Relaxed crystal structures

Sc2Ni2Si (Immm), relaxed in r2SCAN:
{"group": "Immm", "cell": {"a": 3.912, "b": 4.972, "c": 7.848}, "sites": [["Sc", "4i", 0, 0, 0.3026], ["Ni", "4g", 0, 0.2578, 0], ["Si", "2b", 0, 0.5, 0.5]]}

Sr2Au6Si3 (P-62m), relaxed in r2SCAN:
{"group": "P-62m", "cell": {"a": 7.71, "c": 4.439}, "sites": [["Sr", "2c", "1/3", "2/3", 0], ["Au", "3f", 0.2115, 0, 0], ["Au", "3g", 0.6696, 0, 0.5], ["Si", "3g", 0.347, 0, 0.5]]}

Sr2Au6Si3 (R-3c), relaxed in r2SCAN:
{"group": "R-3c", "cell": {"a": 8.458, "c": 21}, "sites": [["Sr", "12c", 0, 0, 0.0892], ["Au", "36f", 0.3457, 0.0259, 0.0126], ["Si", "18e", 0.1769, 0, 0.25]]}

La3Ni3Si7 (Amm2), relaxed in r2SCAN:
{"group": "Amm2", "cell": {"a": 4.221, "b": 4.129, "c": 26.175}, "sites": [["La", "2a", 0, 0, 0], ["La", "2a", 0, 0, 0.3672], ["La", "2b", 0.5, 0, 0.682], ["Ni", "2a", 0, 0, 0.1321], ["Ni", "2b", 0.5, 0, 0.548], ["Ni", "2b", 0.5, 0, 0.8135], ["Si", "2a", 0, 0, 0.2192], ["Si", "2a", 0, 0, 0.5899], ["Si", "2a", 0, 0, 0.7753], ["Si", "2b", 0.5, 0, 0.0902], ["Si", "2b", 0.5, 0, 0.2748], ["Si", "2b", 0.5, 0, 0.4581], ["Si", "2b", 0.5, 0, 0.9059]]}

Sr3Ni3Si7 (Amm2), relaxed in r2SCAN:
{"group": "Amm2", "cell": {"a": 4.244, "b": 4.074, "c": 26.71}, "sites": [["Sr", "2a", 0, 0, 0], ["Sr", "2a", 0, 0, 0.3652], ["Sr", "2b", 0.5, 0, 0.6817], ["Ni", "2a", 0, 0, 0.132], ["Ni", "2b", 0.5, 0, 0.5467], ["Ni", "2b", 0.5, 0, 0.8145], ["Si", "2a", 0, 0, 0.2191], ["Si", "2a", 0, 0, 0.5904], ["Si", "2a", 0, 0, 0.7749], ["Si", "2b", 0.5, 0, 0.0899], ["Si", "2b", 0.5, 0, 0.2744], ["Si", "2b", 0.5, 0, 0.4581], ["Si", "2b", 0.5, 0, 0.9056]]}

Zr2Ru5Si3 (Cmc21), relaxed in r2SCAN:
{"group": "Cmc2_1", "cell": {"a": 4.058, "b": 23.655, "c": 6.177}, "sites": [["Zr", "4a", 0, 0.0154, 0], ["Zr", "4a", 0, 0.3267, 0.0095], ["Ru", "4a", 0, 0.0995, 0.3463], ["Ru", "4a", 0, 0.2053, 0.2284], ["Ru", "4a", 0, 0.2082, 0.8048], ["Ru", "4a", 0, 0.3722, 0.509], ["Ru", "4a", 0, 0.4451, 0.1539], ["Si", "4a", 0, 0.1094, 0.7449], ["Si", "4a", 0, 0.273, 0.5138], ["Si", "4a", 0, 0.4516, 0.7736]]}

Zr2Ru5Si3 (R-3m), relaxed in r2SCAN:
{"group": "R-3m", "cell": {"a": 4.309, "c": 26.579}, "sites": [["Zr", "6c", 0, 0, 0.4014], ["Ru", "6c", 0, 0, 0.106], ["Ru", "6c", 0, 0, 0.2995], ["Ru", "3b", 0, 0, 0.5], ["Si", "3a", 0, 0, 0], ["Si", "6c", 0, 0, 0.1995]]}

Nb2Ru5Si3 (R-3m), relaxed in r2SCAN:
{"group": "R-3m", "cell": {"a": 4.23, "c": 26.777}, "sites": [["Nb", "6c", 0, 0, 0.4019], ["Ru", "6c", 0, 0, 0.108], ["Ru", "6c", 0, 0, 0.3026], ["Ru", "3b", 0, 0, 0.5], ["Si", "3a", 0, 0, 0], ["Si", "6c", 0, 0, 0.2009]]}

Nb2Ru5Si3 (Cmc21), relaxed in r2SCAN:
{"group": "Cmc2_1", "cell": {"a": 3.968, "b": 23.289, "c": 6.137}, "sites": [["Nb", "4a", 0, 0.0172, 0], ["Nb", "4a", 0, 0.3281, 0.0098], ["Ru", "4a", 0, 0.0997, 0.3518], ["Ru", "4a", 0, 0.2043, 0.23], ["Ru", "4a", 0, 0.2077, 0.8047], ["Ru", "4a", 0, 0.3728, 0.5129], ["Ru", "4a", 0, 0.4465, 0.1483], ["Si", "4a", 0, 0.1083, 0.7496], ["Si", "4a", 0, 0.2718, 0.513], ["Si", "4a", 0, 0.455, 0.7711]]}

Zr2Ru5Si3 (R-3m), relaxed in PBEsol:
{"group": "R-3m", "cell": {"a": 4.29, "c": 26.48}, "sites": [["Zr", "6c", 0, 0, 0.4014], ["Ru", "6c", 0, 0, 0.1059], ["Ru", "6c", 0, 0, 0.2996], ["Ru", "3b", 0, 0, 0.5], ["Si", "3a", 0, 0, 0], ["Si", "6c", 0, 0, 0.1999]]}

Ru5ZnSi4 (P4/mmm), relaxed in r2SCAN:
{"group": "P4/mmm", "cell": {"a": 2.914, "c": 14.791}, "sites": [["Ru", "1a", 0, 0, 0], ["Ru", "2g", 0, 0, 0.1945], ["Ru", "2g", 0, 0, 0.3877], ["Zn", "1d", 0.5, 0.5, 0.5], ["Si", "2h", 0.5, 0.5, 0.0999], ["Si", "2h", 0.5, 0.5, 0.3013]]}

Ru5ZnSi4 (R-3m), relaxed in r2SCAN:
{"group": "R-3m", "cell": {"a": 4.123, "c": 25.429}, "sites": [["Zn", "3a", 0, 0, 0], ["Ru", "6c", 0, 0, 0.1038], ["Ru", "6c", 0, 0, 0.2959], ["Ru", "3b", 0, 0, 0.5], ["Si", "6c", 0, 0, 0.1993], ["Si", "6c", 0, 0, 0.3981]]}
